Relaxed surfaces of NaBaB12 (Fm-3m)

Miller indices refer to the conventional cell with roughly a = 8.5 Å. A slab's termination, or an adsorbate's site, needn't be the most stable one. Unless it was free, the lattice is the bulk crystal's, which may come from another functional.

A (111) slab (24 B, 2 Ba and 2 Na atoms), relaxed in RPBE with the first 14 atoms held:
28
Lattice="6.0087 0 0 -3.0044 5.2037 0 0 0 24.1464" pbc="T T F"
B 0 2.433 10.353
B -0.898 3.987 10.353
B 0.898 3.987 10.353
Ba 3.004 1.735 10.847
B 0 1.036 11.34
B -2.107 4.685 11.34
B 2.107 4.685 11.34
B 0.898 0.518 12.806
B 5.111 0.518 12.806
B 3.004 4.167 12.806
Na 0 3.469 13.3
B 2.107 1.216 13.793
B 3.902 1.216 13.793
B 3.004 2.771 13.793
B 3.004 0.78 8.071
B 2.177 2.212 8.071
B 3.831 2.212 8.071
Na 0 0 8.363
B -0.888 2.956 8.815
B 0.888 2.956 8.815
B 0 4.495 8.815
B 3.004 0.716 15.274
B 2.122 2.244 15.274
B 3.887 2.244 15.274
Ba 0 0 15.918
B -0.816 2.998 15.941
B 0.816 2.998 15.941
B 0 4.412 15.941

A (111) slab (24 B, 2 Ba and 2 Na atoms), relaxed in RPBE with the first 17 atoms held:
28
Lattice="6.0087 0 0 -3.0044 5.2037 0 0 0 24.1464" pbc="T T F"
B 3.004 0.78 6.821
B 2.177 2.212 6.821
B 3.831 2.212 6.821
Na 0 0 7.113
B -0.888 2.956 7.565
B 0.888 2.956 7.565
B 0 4.495 7.565
B 0 2.433 9.103
B -0.898 3.987 9.103
B 0.898 3.987 9.103
Ba 3.004 1.735 9.597
B 0 1.036 10.09
B -2.107 4.685 10.09
B 2.107 4.685 10.09
B 0.898 0.518 11.556
B 5.111 0.518 11.556
B 3.004 4.167 11.556
Na 0 3.469 11.903
B 2.111 1.219 12.53
B 3.897 1.219 12.53
B 3.004 2.766 12.53
B 3.004 0.718 14.01
B 2.124 2.243 14.01
B 3.885 2.243 14.01
Ba 0 0 14.658
B -0.815 2.998 14.661
B 0.815 2.998 14.661
B 0 4.411 14.661

A (111) slab (24 B, 2 Ba and 2 Na atoms), relaxed in RPBE with the first 17 atoms held:
28
Lattice="6.0087 0 0 -3.0044 5.2037 0 0 0 24.1464" pbc="T T F"
Ba 0 0 6.979
B -0.816 2.998 6.955
B 0.816 2.998 6.955
B 0 4.412 6.955
B 3.004 0.716 7.622
B 2.122 2.244 7.622
B 3.887 2.244 7.622
B 2.107 1.216 9.103
B 3.902 1.216 9.103
B 3.004 2.771 9.103
Na 0 3.469 9.597
B 0.898 0.518 10.09
B 5.111 0.518 10.09
B 3.004 4.167 10.09
B 0 1.036 11.556
B -2.107 4.685 11.556
B 2.107 4.685 11.556
Ba 3.004 1.735 11.94
B 0 2.443 12.563
B -0.889 3.982 12.563
B 0.889 3.982 12.563
B -0.888 2.957 14.089
B 0.888 2.957 14.089
B 0 4.494 14.089
Na 0 0 14.499
B 3.004 0.782 14.801
B 2.18 2.211 14.801
B 3.829 2.211 14.801

A (111) slab with N added as an adsorbate (24 B, 2 Ba, 1 N and 2 Na atoms), relaxed in RPBE with the first 17 atoms held:
29
Lattice="6.0087 0 0 -3.0044 5.2037 0 0 0 24.1464" pbc="T T F"
Ba 0 0 6.979
B -0.816 2.998 6.955
B 0.816 2.998 6.955
B 0 4.412 6.955
B 3.004 0.716 7.622
B 2.122 2.244 7.622
B 3.887 2.244 7.622
B 2.107 1.216 9.103
B 3.902 1.216 9.103
B 3.004 2.771 9.103
Na 0 3.469 9.597
B 0.898 0.518 10.09
B 5.111 0.518 10.09
B 3.004 4.167 10.09
B 0 1.036 11.556
B -2.107 4.685 11.556
B 2.107 4.685 11.556
Ba 3.02 1.726 11.95
B 0 2.437 12.558
B -0.912 3.996 12.604
B 0.894 3.986 12.558
B 0.87 2.967 13.986
B -0.85 2.958 14.081
B 0.018 4.461 14.081
Na -2.971 5.185 14.151
B 3.497 0.519 15.019
B 4.304 1.916 15.019
B 1.883 2.382 15.044
N 2.915 1.786 15.653

A (111) slab with N added as an adsorbate (24 B, 2 Ba, 1 N and 2 Na atoms), relaxed in RPBE with the first 17 atoms held:
29
Lattice="6.0087 0 0 -3.0044 5.2037 0 0 0 24.1464" pbc="T T F"
Ba 0 0 6.979
B -0.816 2.998 6.955
B 0.816 2.998 6.955
B 0 4.412 6.955
B 3.004 0.716 7.622
B 2.122 2.244 7.622
B 3.887 2.244 7.622
B 2.107 1.216 9.103
B 3.902 1.216 9.103
B 3.004 2.771 9.103
Na 0 3.469 9.597
B 0.898 0.518 10.09
B 5.111 0.518 10.09
B 3.004 4.167 10.09
B 0 1.036 11.556
B -2.107 4.685 11.556
B 2.107 4.685 11.556
Ba 3.02 1.736 11.95
B 0.002 2.438 12.564
B -0.902 3.983 12.561
B 0.878 4.015 12.562
B -0.879 3.028 14.026
B 0.885 2.999 14.048
B -0.026 4.51 14.042
Na 2.891 4.979 14.632
B 1.856 1.934 14.74
B 2.914 0.692 15.014
B 4.344 2.138 15.145
N 4.068 1.081 15.893

A (111) slab (24 B, 2 Ba and 2 Na atoms), relaxed in RPBE with the first 17 atoms held:
28
Lattice="6.0087 0 0 -3.0044 5.2037 0 0 0 24.1464" pbc="T T F"
Ba 0 0 6.979
B -0.816 2.998 6.955
B 0.816 2.998 6.955
B 0 4.412 6.955
B 3.004 0.716 7.622
B 2.122 2.244 7.622
B 3.887 2.244 7.622
B 2.107 1.216 9.103
B 3.902 1.216 9.103
B 3.004 2.771 9.103
Na 0 3.469 9.597
B 0.898 0.518 10.09
B 5.111 0.518 10.09
B 3.004 4.167 10.09
B 0 1.036 11.556
B -2.107 4.685 11.556
B 2.107 4.685 11.556
Ba 3.013 1.73 11.937
B -0.01 2.443 12.571
B -0.899 3.988 12.582
B 0.884 3.991 12.571
B 0.909 2.944 14.076
B -0.908 3.004 14.083
B -0.051 4.488 14.083
Na 5.951 0.033 14.484
B 2.225 2.185 14.727
B 3.191 0.741 14.858
B 3.958 2.07 14.858

A (111) slab (36 B, 3 Ba and 3 Na atoms), relaxed in r2SCAN with the first 14 atoms held:
42
Lattice="5.9565 0 0 -2.9782 5.1585 0 0 0 28.9374" pbc="T T F"
B 0.89 0.514 12.763
B 5.067 0.514 12.763
B 2.978 4.131 12.763
Na 0 3.439 13.253
B 2.088 1.206 13.742
B 3.868 1.206 13.742
B 2.978 2.747 13.742
B 2.978 0.692 15.195
B 2.088 2.233 15.195
B 3.868 2.233 15.195
Ba 0 0 15.685
B -0.89 2.925 16.174
B 0.89 2.925 16.174
B 0 4.466 16.174
B 2.978 0.774 8.089
B 2.159 2.192 8.089
B 3.797 2.192 8.089
Na 0 0 8.46
B -0.882 2.93 8.792
B 0.882 2.93 8.792
B 0 4.457 8.792
B 0 2.418 10.305
B -0.884 3.949 10.305
B 0.884 3.949 10.305
Ba 2.978 1.719 10.94
B 0 1.024 11.3
B -2.091 4.646 11.3
B 2.091 4.646 11.3
B 0 2.417 17.631
B -0.885 3.95 17.631
B 0.885 3.95 17.631
Na 2.978 1.719 17.915
B 0 1.027 18.587
B -2.089 4.645 18.587
B 2.089 4.645 18.587
B 0.874 0.505 20.053
B 5.083 0.505 20.053
B 2.978 4.149 20.053
B 2.17 1.253 20.685
B 3.787 1.253 20.685
B 2.978 2.653 20.685
Ba 0 3.439 20.696

A (100) slab (72 B, 6 Ba and 6 Na atoms), relaxed in r2SCAN with the first 32 atoms held:
84
Lattice="5.9565 0 0 0 11.9129 0 0 0 28.4356" pbc="T T F"
Ba 0 0 12.112
Na 2.978 2.978 12.112
Ba 0 5.956 12.112
Na 2.978 8.935 12.112
B 2.978 0 12.96
B 0 2.978 12.96
B 2.978 5.956 12.96
B 0 8.935 12.96
B 2.088 0.89 14.218
B 3.868 0.89 14.218
B 0.89 2.088 14.218
B 5.067 2.088 14.218
B 0.89 3.868 14.218
B 5.067 3.868 14.218
B 2.088 5.067 14.218
B 3.868 5.067 14.218
B 2.088 6.846 14.218
B 3.868 6.846 14.218
B 0.89 8.045 14.218
B 5.067 8.045 14.218
B 0.89 9.824 14.218
B 5.067 9.824 14.218
B 2.088 11.023 14.218
B 3.868 11.023 14.218
B 2.978 0 15.476
B 0 2.978 15.476
B 2.978 5.956 15.476
B 0 8.935 15.476
Na 0 0 16.324
Ba 2.978 2.978 16.324
Na 0 5.956 16.324
Ba 2.978 8.935 16.324
Ba 2.978 8.877 7.954
Na 0 11.855 8.432
B 0 8.995 8.793
B 2.978 5.953 9.048
B 2.978 11.889 8.99
B 0 2.991 9.052
B 2.089 0.912 10.016
B 3.868 0.912 10.016
B 0.931 2.075 10.03
B 5.026 2.075 10.03
B 0.921 3.883 10.043
B 5.035 3.883 10.043
B 2.075 5.043 10.036
B 3.882 5.043 10.036
B 2.043 6.892 10.02
B 3.914 6.892 10.02
B 0.872 8.068 9.982
B 5.085 8.068 9.982
B 0.885 9.818 10.038
B 5.072 9.818 10.038
B 2.063 10.977 10.047
B 3.893 10.977 10.047
B 0 2.965 11.201
B 2.978 6.001 11.184
B 0 8.933 11.236
B 2.978 11.905 11.188
B 0 3.023 17.249
B 2.978 5.955 17.199
B 0 8.923 17.248
B 2.978 11.899 17.235
B 2.056 0.904 18.393
B 3.9 0.904 18.393
B 0.904 2.064 18.398
B 5.053 2.064 18.398
B 0.935 3.915 18.415
B 5.021 3.915 18.415
B 2.093 6.841 18.399
B 3.863 6.841 18.399
B 0.913 8.001 18.392
B 5.044 8.001 18.392
B 0.888 9.843 18.422
B 5.068 9.843 18.422
B 2.046 11.008 18.404
B 3.91 11.008 18.404
B 2.106 5.09 18.453
B 3.851 5.09 18.453
B 2.978 0.011 19.382
B 0 2.975 19.383
B 0 8.912 19.462
B 2.978 6.014 19.64
Na 2.978 8.881 20.004
Ba 0 5.908 20.482

A (311) slab (60 B, 5 Ba and 5 Na atoms), relaxed in r2SCAN with the first 26 atoms held:
70
Lattice="5.9565 0 0 -2.9782 9.8777 0 0 0 28.2357" pbc="T T F"
B -0.89 6.193 11.957
B 0.89 6.193 11.957
Ba 0 1.796 12.213
B -2.088 7.277 12.469
B 2.088 7.277 12.469
B 0 4.851 12.716
B 2.978 1.435 12.98
B -2.088 8.887 13.227
B 2.088 8.887 13.227
Na 2.978 4.49 13.483
B 2.088 0.093 13.738
B 3.868 0.093 13.738
B 2.978 7.545 13.986
B 0 4.128 14.25
B 2.088 1.703 14.497
B 3.868 1.703 14.497
Ba 0 7.184 14.753
B 0.89 2.787 15.008
B 5.067 2.787 15.008
B 2.978 0.361 15.256
B 2.978 6.822 15.52
B -0.89 4.397 15.767
B 0.89 4.397 15.767
Na 0 0 16.023
B 2.088 5.481 16.278
B 3.868 5.481 16.278
B 0 0.298 8.115
B -0.873 7.866 8.542
B 0.873 7.866 8.542
B -2.005 8.997 8.627
B 2.005 8.997 8.627
Na 0 3.483 8.874
B 0 6.633 8.933
B 0.911 0.765 9.409
B 5.045 0.765 9.409
B 2.978 3.086 9.428
Ba 2.978 6.215 9.695
B 2.08 1.805 9.917
B 3.877 1.805 9.917
B 2.978 9.32 10.093
B 0 5.873 10.461
B 2.048 3.494 10.735
B 3.908 3.494 10.735
B -0.889 4.591 11.248
B 0.889 4.591 11.248
Na 0 8.934 11.171
B 2.978 2.158 11.358
B 2.978 8.598 11.719
B 0 3.074 16.5
B 0 9.523 16.846
B -2.088 7.098 17.021
B 2.088 7.098 17.021
Ba 2.978 2.689 17.153
B -0.908 8.197 17.553
B 0.908 8.197 17.553
B 2.978 5.796 17.767
B 0 2.381 18.144
Na 0 5.489 18.249
B -0.891 9.827 18.326
B 0.891 9.827 18.326
B 0.924 1.054 18.833
B 5.032 1.054 18.833
B 0 8.52 18.981
B 2.978 5.13 19.37
B 0.938 2.78 19.601
B 5.018 2.78 19.601
B 2.022 3.978 19.742
B 3.935 3.978 19.742
Ba 2.978 8.065 19.84
B 0 1.566 20.119

A (211) slab (72 B, 6 Ba and 6 Na atoms), relaxed in r2SCAN with the first 34 atoms held:
84
Lattice="5.9565 0 0 0 14.5903 0 0 0 25.6032" pbc="T T F"
B 0.89 0.489 10.825
B 5.067 0.489 10.825
B 0.89 7.785 10.825
B 5.067 7.785 10.825
Na 0 4.863 11.339
Ba 0 12.159 11.339
B 0.89 1.942 11.853
B 5.067 1.942 11.853
B 0.89 9.237 11.853
B 5.067 9.237 11.853
B 2.978 4.374 12.031
B 2.978 11.669 12.031
B 0 0.489 12.366
B 0 7.785 12.366
B 2.088 2.921 12.545
B 3.868 2.921 12.545
B 2.088 10.216 12.545
B 3.868 10.216 12.545
Na 2.978 0 13.058
Ba 2.978 7.295 13.058
B 2.088 4.374 13.572
B 3.868 4.374 13.572
B 2.088 11.669 13.572
B 3.868 11.669 13.572
B 0 6.806 13.751
B 0 14.101 13.751
B 2.978 2.921 14.086
B 2.978 10.216 14.086
B 0.89 5.353 14.264
B 5.067 5.353 14.264
B 0.89 12.648 14.264
B 5.067 12.648 14.264
Ba 0 2.432 14.778
Na 0 9.727 14.778
Ba 0 7.26 7.947
Na 0 14.304 8.335
B 0.812 4.37 8.648
B 5.144 4.37 8.648
B 0.878 11.446 8.596
B 5.078 11.446 8.596
B 2.978 6.682 8.763
B 2.978 13.846 8.755
B 0 10.177 8.927
B 2.059 5.333 9.031
B 3.897 5.333 9.031
B 2.04 12.523 8.986
B 3.916 12.523 8.986
B 0 3.061 9.101
Ba 2.978 2.454 9.576
Na 2.978 9.779 9.842
B 2.056 6.824 10.148
B 3.901 6.824 10.148
B 2.055 14.088 10.125
B 3.901 14.088 10.125
B 0 1.9 10.3
B 0 9.178 10.305
B 2.978 12.655 10.519
B 2.978 5.411 10.554
B 0.881 6.807 15.272
B 5.076 6.807 15.272
B 0.892 14.114 15.28
B 5.065 14.114 15.28
B 2.978 9.215 15.539
B 2.978 1.986 15.566
B 0 5.406 15.797
B 0 12.693 15.792
B 2.043 0.556 15.995
B 3.914 0.556 15.995
B 2.047 7.767 15.964
B 3.909 7.767 15.964
Na 2.978 5.031 16.309
Ba 2.978 12.291 16.601
B 2.017 9.267 17.044
B 3.939 9.267 17.044
B 2.043 2.152 17.062
B 3.913 2.152 17.062
B 0 11.626 17.117
B 2.978 0.86 17.333
B 0 4.514 17.285
B 2.978 8.001 17.303
B 0.889 10.366 17.314
B 5.067 10.366 17.314
B 0.962 3.317 17.43
B 4.995 3.317 17.43
